Relaxed structures: ZrVS2Se2

In ZrVS2Se2, every Zr atom was replaced by Ti, Sn or Re. Each began in the structure of ZrVS2Se2, and the atoms and the lattice relaxed within its symmetry.

ZrVS2Se2 (P-6m2), spin-polarized, relaxed in rVV10:
{"group": "P-6m2", "cell": {"a": 3.501, "c": 12.414}, "sites": [["S", "2i", "2/3", "1/3", 0.1151], ["Se", "2g", 0, 0, 0.3576], ["V", "1a", 0, 0, 0], ["Zr", "1f", "2/3", "1/3", 0.5]]}

SnVS2Se2 (P-6m2), spin-polarized, relaxed in rVV10:
{"group": "P-6m2", "cell": {"a": 3.565, "c": 11.98}, "sites": [["S", "2i", "2/3", "1/3", 0.117], ["Se", "2g", 0, 0, 0.3477], ["Sn", "1f", "2/3", "1/3", 0.5], ["V", "1a", 0, 0, 0]]}

ReVS2Se2 (P-6m2), spin-polarized, unstable to distortion according to a learned potential, relaxed in rVV10:
{"group": "P-6m2", "cell": {"a": 3.263, "c": 12.137}, "sites": [["Re", "1f", "2/3", "1/3", 0.5], ["S", "2i", "2/3", "1/3", 0.1205], ["Se", "2g", 0, 0, 0.3575], ["V", "1a", 0, 0, 0]]}

ReVS2Se2 (P-6m2), held on the lattice of ZrVS2Se2, spin-polarized, relaxed in rVV10:
{"group": "P-6m2", "cell": {"a": 3.501, "c": 12.413}, "sites": [["Re", "1f", "2/3", "1/3", 0.5], ["S", "2i", "2/3", "1/3", 0.1158], ["Se", "2g", 0, 0, 0.3723], ["V", "1a", 0, 0, 0]]}
